Relaxed structures from a DFT study of S substituting for Ni at the coincidence interface of NiAl(110) with two sheets of graphene

They can include metastable forms and reference structures, such as a clean host or a free molecule. Learned potentials proposed many of the starting structures, and made any amorphous part.

A slab (Al54C80Ni53S), relaxed in r2SCAN+rVV10 with the first 58 atoms held:
188
Lattice="8.5725 0 0 0 12.1234 0 0 0 30.2" pbc="T T F"
C 2.044 1.199 9.864
C 3.47 1.199 9.864
C 6.331 1.199 9.865
C 7.757 1.199 9.866
C 1.327 2.412 9.865
C 4.187 2.412 9.863
C 5.614 2.412 9.862
C 8.474 2.412 9.865
C 2.045 3.624 9.863
C 3.47 3.624 9.86
C 6.331 3.624 9.861
C 7.756 3.624 9.864
C 1.327 4.836 9.861
C 4.188 4.836 9.86
C 5.614 4.836 9.861
C 8.475 4.836 9.862
C 2.044 6.049 9.86
C 3.47 6.049 9.861
C 6.331 6.049 9.863
C 7.757 6.049 9.862
C 1.327 7.261 9.861
C 4.188 7.262 9.86
C 5.614 7.262 9.861
C 8.475 7.261 9.862
C 2.045 8.473 9.863
C 3.47 8.473 9.86
C 6.331 8.473 9.861
C 7.756 8.473 9.864
C 1.327 9.686 9.865
C 4.187 9.686 9.863
C 5.614 9.685 9.862
C 8.474 9.686 9.865
C 2.044 10.899 9.864
C 3.47 10.899 9.864
C 6.331 10.898 9.865
C 7.757 10.898 9.866
C 1.327 12.11 9.864
C 4.188 12.11 9.863
C 5.613 12.11 9.865
C 8.475 12.11 9.866
Al 0.838 2.009 13.417
Al 3.696 2.007 13.418
Al 6.553 2.006 13.42
Al 0.839 6.049 13.422
Al 3.695 6.049 13.416
Al 6.554 6.049 13.416
Al 0.838 10.088 13.417
Al 3.696 10.09 13.418
Al 6.553 10.091 13.42
Ni 2.267 4.027 13.597
Ni 5.124 4.03 13.598
Ni 7.98 4.028 13.596
Ni 2.267 8.07 13.597
Ni 5.124 8.068 13.598
Ni 7.98 8.07 13.596
Ni 2.263 12.11 13.598
Ni 5.123 12.11 13.597
Ni 7.985 12.11 13.596
C 1.413 0.013 6.492
C 2.837 0.013 6.492
C 5.699 0.013 6.492
C 7.124 0.013 6.492
C 0.694 1.226 6.492
C 3.556 1.226 6.491
C 4.981 1.226 6.492
C 7.842 1.226 6.492
C 1.413 2.438 6.491
C 2.837 2.438 6.491
C 5.699 2.438 6.491
C 7.124 2.438 6.491
C 0.694 3.65 6.49
C 3.556 3.651 6.49
C 4.981 3.65 6.49
C 7.842 3.651 6.49
C 1.413 4.863 6.49
C 2.837 4.863 6.489
C 5.699 4.863 6.49
C 7.124 4.862 6.49
C 0.694 6.075 6.489
C 3.556 6.075 6.489
C 4.981 6.075 6.489
C 7.842 6.075 6.49
C 1.413 7.287 6.49
C 2.837 7.287 6.489
C 5.699 7.287 6.49
C 7.124 7.287 6.49
C 0.694 8.5 6.49
C 3.556 8.5 6.49
C 4.981 8.5 6.49
C 7.842 8.5 6.49
C 1.413 9.712 6.491
C 2.837 9.712 6.491
C 5.699 9.712 6.491
C 7.124 9.712 6.491
C 0.694 10.924 6.492
C 3.556 10.925 6.491
C 4.981 10.924 6.492
C 7.842 10.925 6.492
Ni 2.266 2.009 15.53
Ni 5.123 2.006 15.529
Ni 7.982 2.007 15.533
Al 0.836 4.029 15.51
Al 3.695 4.028 15.509
Al 6.554 4.027 15.51
Ni 2.266 6.048 15.537
Ni 5.125 6.048 15.537
Ni 7.98 6.048 15.54
Al 0.836 8.068 15.51
Al 3.695 8.069 15.51
Al 6.554 8.069 15.51
Ni 2.266 10.088 15.531
Ni 5.124 10.09 15.529
Ni 7.982 10.09 15.533
Al 0.839 12.11 15.512
Al 3.695 12.11 15.513
Al 6.552 12.11 15.512
Al 0.841 2.008 17.543
Al 3.694 2.006 17.542
Al 6.551 2.005 17.542
Ni 2.268 4.031 17.519
Ni 5.125 4.026 17.516
Ni 7.979 4.026 17.527
Al 3.704 6.048 17.549
Ni 2.267 8.064 17.518
Ni 5.126 8.069 17.517
Ni 7.978 8.069 17.527
Al 0.841 10.088 17.543
Al 3.694 10.089 17.542
Al 6.551 10.091 17.542
Ni 2.266 12.11 17.526
Ni 5.123 12.11 17.536
Ni 7.984 12.11 17.523
Al 0.833 6.048 17.551
Al 6.548 6.048 17.552
Al 3.692 4.027 19.549
Al 3.691 8.067 19.549
Ni 2.269 2.007 19.576
Ni 5.119 2.014 19.572
Ni 7.985 2.008 19.561
Al 0.847 4.029 19.552
Al 6.546 4.027 19.553
Ni 2.285 6.047 19.559
Ni 5.13 6.048 19.609
Ni 7.956 6.047 19.589
Al 0.846 8.065 19.552
Al 6.546 8.067 19.554
Ni 2.268 10.087 19.577
Ni 5.119 10.08 19.571
Ni 7.985 10.087 19.561
Al 0.839 12.109 19.556
Al 3.696 12.109 19.557
Al 6.554 12.108 19.557
Ni 7.979 4.037 21.541
Al 0.851 6.047 21.528
Ni 7.98 8.057 21.54
Al 0.837 2.013 21.58
Al 3.697 1.992 21.579
Al 6.558 2.001 21.571
Ni 2.293 4.033 21.596
Ni 5.103 4.011 21.561
Al 3.7 6.047 21.616
Ni 2.292 8.06 21.596
Ni 5.102 8.084 21.562
Al 0.838 10.082 21.58
Al 3.696 10.103 21.579
Al 6.559 10.092 21.571
Ni 2.262 12.109 21.581
Ni 5.131 12.108 21.586
Ni 7.986 12.108 21.569
Al 6.494 6.047 21.675
Ni 8.074 6.046 23.44
Ni 2.28 2.012 23.491
Ni 7.983 1.981 23.488
Ni 5.131 2.057 23.494
Ni 2.112 6.047 23.536
Ni 5.13 10.038 23.493
Ni 2.279 10.081 23.491
Ni 7.983 10.113 23.488
Al 6.598 4.031 23.613
Al 6.598 8.062 23.613
Al 0.814 3.985 23.689
Al 3.717 4.047 23.692
Al 3.717 8.049 23.692
Al 0.813 8.109 23.69
Al 0.852 12.109 23.691
Al 3.713 12.108 23.699
Al 6.537 12.109 23.692
S 3.83 6.049 24.954

A slab (Al54C80Ni54), relaxed in r2SCAN+rVV10 with the first 58 atoms held:
188
Lattice="8.5725 0 0 0 12.1234 0 0 0 30.2" pbc="T T F"
C 2.044 1.199 9.864
C 3.47 1.199 9.864
C 6.331 1.199 9.865
C 7.757 1.199 9.866
C 1.327 2.412 9.865
C 4.187 2.412 9.863
C 5.614 2.412 9.862
C 8.474 2.412 9.865
C 2.045 3.624 9.863
C 3.47 3.624 9.86
C 6.331 3.624 9.861
C 7.756 3.624 9.864
C 1.327 4.836 9.861
C 4.188 4.836 9.86
C 5.614 4.836 9.861
C 8.475 4.836 9.862
C 2.044 6.049 9.86
C 3.47 6.049 9.861
C 6.331 6.049 9.863
C 7.757 6.049 9.862
C 1.327 7.261 9.861
C 4.188 7.262 9.86
C 5.614 7.262 9.861
C 8.475 7.261 9.862
C 2.045 8.473 9.863
C 3.47 8.473 9.86
C 6.331 8.473 9.861
C 7.756 8.473 9.864
C 1.327 9.686 9.865
C 4.187 9.686 9.863
C 5.614 9.685 9.862
C 8.474 9.686 9.865
C 2.044 10.899 9.864
C 3.47 10.899 9.864
C 6.331 10.898 9.865
C 7.757 10.898 9.866
C 1.327 12.11 9.864
C 4.188 12.11 9.863
C 5.613 12.11 9.865
C 8.475 12.11 9.866
Al 0.838 2.009 13.417
Al 3.696 2.007 13.418
Al 6.553 2.006 13.42
Al 0.839 6.049 13.422
Al 3.695 6.049 13.416
Al 6.554 6.049 13.416
Al 0.838 10.088 13.417
Al 3.696 10.09 13.418
Al 6.553 10.091 13.42
Ni 2.267 4.027 13.597
Ni 5.124 4.03 13.598
Ni 7.98 4.028 13.596
Ni 2.267 8.07 13.597
Ni 5.124 8.068 13.598
Ni 7.98 8.07 13.596
Ni 2.263 12.11 13.598
Ni 5.123 12.11 13.597
Ni 7.985 12.11 13.596
C 0.667 1.117 6.483
C 3.529 1.117 6.483
C 4.954 1.117 6.483
C 7.815 1.117 6.483
C 1.386 2.329 6.484
C 2.81 2.329 6.483
C 5.672 2.329 6.484
C 7.097 2.329 6.484
C 0.667 3.541 6.484
C 3.529 3.542 6.484
C 4.954 3.541 6.484
C 7.815 3.542 6.485
C 1.386 4.754 6.486
C 2.81 4.754 6.486
C 5.672 4.754 6.486
C 7.097 4.754 6.486
C 0.667 5.966 6.487
C 3.529 5.966 6.487
C 4.954 5.966 6.487
C 7.815 5.966 6.487
C 1.386 7.179 6.488
C 2.81 7.178 6.488
C 5.672 7.179 6.488
C 7.097 7.178 6.488
C 0.667 8.391 6.488
C 3.529 8.391 6.487
C 4.954 8.391 6.487
C 7.815 8.391 6.488
C 1.386 9.603 6.487
C 2.81 9.603 6.487
C 5.672 9.603 6.487
C 7.097 9.603 6.487
C 0.667 10.815 6.485
C 3.529 10.816 6.485
C 4.954 10.815 6.485
C 7.815 10.816 6.485
C 1.386 12.028 6.484
C 2.81 12.028 6.484
C 5.672 12.028 6.484
C 7.097 12.028 6.484
Ni 2.266 2.008 15.533
Ni 5.124 2.007 15.534
Ni 7.982 2.008 15.534
Al 0.837 4.028 15.511
Al 3.695 4.028 15.512
Al 6.553 4.028 15.511
Ni 2.267 6.049 15.534
Ni 5.124 6.049 15.533
Ni 7.981 6.049 15.534
Al 0.837 8.069 15.511
Al 3.695 8.069 15.512
Al 6.553 8.069 15.512
Ni 2.266 10.09 15.534
Ni 5.124 10.09 15.534
Ni 7.982 10.09 15.534
Al 0.837 12.11 15.512
Al 3.695 12.11 15.511
Al 6.553 12.11 15.511
Al 0.837 2.008 17.545
Al 3.695 2.008 17.545
Al 6.553 2.008 17.544
Ni 2.266 4.028 17.525
Ni 5.124 4.028 17.525
Ni 7.981 4.028 17.525
Al 0.837 6.049 17.544
Al 3.695 6.049 17.545
Al 6.552 6.049 17.545
Ni 2.266 8.069 17.525
Ni 5.124 8.069 17.525
Ni 7.981 8.069 17.525
Al 0.838 10.09 17.545
Al 3.695 10.09 17.545
Al 6.553 10.09 17.544
Ni 2.266 12.11 17.526
Ni 5.124 12.11 17.525
Ni 7.981 12.11 17.526
Ni 2.266 2.008 19.573
Ni 5.124 2.008 19.573
Ni 7.981 2.008 19.573
Al 0.837 4.028 19.555
Al 3.695 4.028 19.555
Al 6.553 4.028 19.555
Ni 2.266 6.049 19.573
Ni 5.124 6.049 19.573
Ni 7.981 6.049 19.573
Al 0.837 8.069 19.555
Al 3.695 8.069 19.555
Al 6.553 8.069 19.555
Ni 2.266 10.09 19.573
Ni 5.124 10.09 19.573
Ni 7.981 10.09 19.573
Al 0.837 12.11 19.555
Al 3.695 12.11 19.555
Al 6.552 12.11 19.555
Al 0.837 2.008 21.586
Al 3.695 2.007 21.586
Al 6.553 2.008 21.586
Ni 2.266 4.028 21.568
Ni 5.124 4.028 21.568
Ni 7.981 4.028 21.568
Al 0.838 6.049 21.585
Al 3.695 6.049 21.586
Al 6.552 6.049 21.586
Ni 2.266 8.069 21.568
Ni 5.124 8.069 21.568
Ni 7.981 8.069 21.568
Al 0.837 10.09 21.586
Al 3.695 10.09 21.586
Al 6.553 10.09 21.586
Ni 2.266 12.11 21.568
Ni 5.124 12.11 21.568
Ni 7.981 12.11 21.568
Ni 2.266 2.008 23.496
Ni 5.124 2.008 23.496
Ni 7.981 2.008 23.496
Ni 2.266 6.049 23.496
Ni 5.124 6.049 23.497
Ni 7.982 6.049 23.496
Ni 2.266 10.09 23.496
Ni 5.124 10.09 23.496
Ni 7.981 10.09 23.496
Al 0.837 4.028 23.69
Al 3.695 4.028 23.69
Al 6.553 4.028 23.69
Al 0.837 8.069 23.69
Al 3.695 8.069 23.69
Al 6.553 8.069 23.69
Al 0.837 12.11 23.69
Al 3.695 12.11 23.69
Al 6.552 12.11 23.69
